Relaxed structures: Fm-3m Co2MnSi(110) on Fm-3m K2Te(110)

2 cells of Co2MnSi(110) on 1 of K2Te(110), with [001] along [1-10]; the film is strained by +3.2% and +3.2% in the plane and −3.5% along its normal. The learned potential PET-MAD placed the film on the substrate, for up to three pairs of terminations. DFT then relaxed up to 6 Å on each side of the interface, with the rest of the substrate held and the rest of the film rigid, and the same atoms of each slab alone.

The interface (24 Co, 14 K, 12 Mn, 12 Si and 7 Te atoms), relaxed in r2SCAN+rVV10:
69
Lattice="5.7496 0 0 0 8.1311 0 0 0 43.2" pbc="T T F"
K 2.869 1.867 6.876
K 2.871 6.262 6.872
Te 5.744 8.13 6.942
Te 2.869 4.066 9.613
K 5.747 2.044 9.709
K 5.747 6.087 9.711
Te 0 0 12.536
K 2.875 2.033 12.536
K 2.875 6.098 12.536
K 0 2.033 15.411
Te 2.875 4.066 15.411
K 0 6.098 15.411
Te 0 0 18.286
K 2.875 2.033 18.286
K 2.875 6.098 18.286
Te 2.868 4.033 21.04
K 5.743 2.017 21.194
K 5.741 6.052 21.209
K 2.872 2.044 23.904
K 2.857 6.033 23.865
Te 5.731 7.933 24.466
Mn 5.727 1.75 26.647
Mn 5.727 5.73 26.651
Co 1.469 7.8 26.7
Co 4.237 7.8 26.699
Co 1.546 3.742 26.762
Co 4.158 3.742 26.762
Si 2.852 5.774 26.941
Si 2.852 1.689 26.953
Si 5.727 3.736 28.64
Co 1.389 1.705 28.709
Co 4.315 1.705 28.708
Co 1.391 5.773 28.706
Co 4.313 5.772 28.706
Mn 2.852 7.801 28.672
Si 5.727 7.803 28.651
Mn 2.852 3.738 28.75
Si 2.852 1.698 30.636
Mn 5.727 1.696 30.649
Co 1.382 3.735 30.637
Co 4.321 3.735 30.637
Si 2.852 5.771 30.635
Mn 5.727 5.771 30.645
Co 1.4 7.8 30.613
Co 4.304 7.8 30.613
Co 1.414 1.692 32.567
Co 4.289 1.692 32.567
Mn 2.852 3.725 32.567
Si 5.726 3.725 32.567
Co 1.414 5.758 32.567
Co 4.289 5.758 32.567
Mn 2.852 7.79 32.567
Si 5.726 7.79 32.567
Si 2.852 1.692 34.468
Mn 5.726 1.692 34.468
Co 1.414 3.725 34.468
Co 4.289 3.725 34.468
Si 2.852 5.758 34.468
Mn 5.726 5.758 34.468
Co 1.414 7.79 34.468
Co 4.289 7.79 34.468
Co 1.414 1.692 36.37
Co 4.289 1.692 36.37
Mn 2.852 3.725 36.37
Si 5.726 3.725 36.37
Co 1.414 5.758 36.37
Co 4.289 5.758 36.37
Mn 2.852 7.79 36.37
Si 5.726 7.79 36.37

The slab of Fm-3m K2Te(110) alone (14 K and 7 Te atoms), relaxed in r2SCAN+rVV10:
21
Lattice="5.7496 0 0 0 8.1311 0 0 0 30.24" pbc="T T F"
K 2.869 1.867 6.591
K 2.871 6.262 6.587
Te 5.744 8.13 6.657
Te 2.869 4.066 9.328
K 5.747 2.044 9.423
K 5.747 6.087 9.425
Te 0 0 12.251
K 2.875 2.033 12.251
K 2.875 6.098 12.251
K 0 2.033 15.125
Te 2.875 4.066 15.125
K 0 6.098 15.125
Te 0 0 18
K 2.875 2.033 18
K 2.875 6.098 18
K 0.003 2.043 20.823
K 0.001 6.082 20.822
Te 2.876 4.062 20.925
K 2.88 1.855 23.65
Te 0.004 8.122 23.588
K 2.88 6.256 23.653

The strained slab of Fm-3m Co2MnSi(110) alone (24 Co, 12 Mn and 12 Si atoms), relaxed in r2SCAN+rVV10:
48
Lattice="5.7496 0 0 0 8.1311 0 0 0 23.04" pbc="T T F"
Mn 5.718 1.57 6.61
Co 1.497 3.603 6.642
Co 4.189 3.603 6.642
Mn 5.718 5.636 6.61
Co 1.497 7.668 6.642
Co 4.189 7.668 6.642
Si 2.843 1.57 6.797
Si 2.843 5.636 6.797
Co 1.397 1.57 8.609
Co 4.288 1.57 8.609
Mn 2.843 3.603 8.624
Si 5.718 3.603 8.551
Co 1.397 5.636 8.609
Co 4.288 5.636 8.609
Mn 2.843 7.668 8.624
Si 5.718 7.668 8.551
Si 2.843 1.57 10.538
Mn 5.718 1.57 10.543
Co 1.379 3.603 10.535
Co 4.306 3.603 10.535
Si 2.843 5.636 10.538
Mn 5.718 5.636 10.543
Co 1.379 7.668 10.535
Co 4.306 7.668 10.535
Co 1.405 1.57 12.471
Co 4.28 1.57 12.471
Mn 2.843 3.603 12.471
Si 5.718 3.603 12.471
Co 1.405 5.636 12.471
Co 4.28 5.636 12.471
Mn 2.843 7.668 12.471
Si 5.718 7.668 12.471
Si 2.843 1.57 14.373
Mn 5.718 1.57 14.373
Co 1.405 3.603 14.373
Co 4.28 3.603 14.373
Si 2.843 5.636 14.373
Mn 5.718 5.636 14.373
Co 1.405 7.668 14.373
Co 4.28 7.668 14.373
Co 1.405 1.57 16.274
Co 4.28 1.57 16.274
Mn 2.843 3.603 16.274
Si 5.718 3.603 16.274
Co 1.405 5.636 16.274
Co 4.28 5.636 16.274
Mn 2.843 7.668 16.274
Si 5.718 7.668 16.274
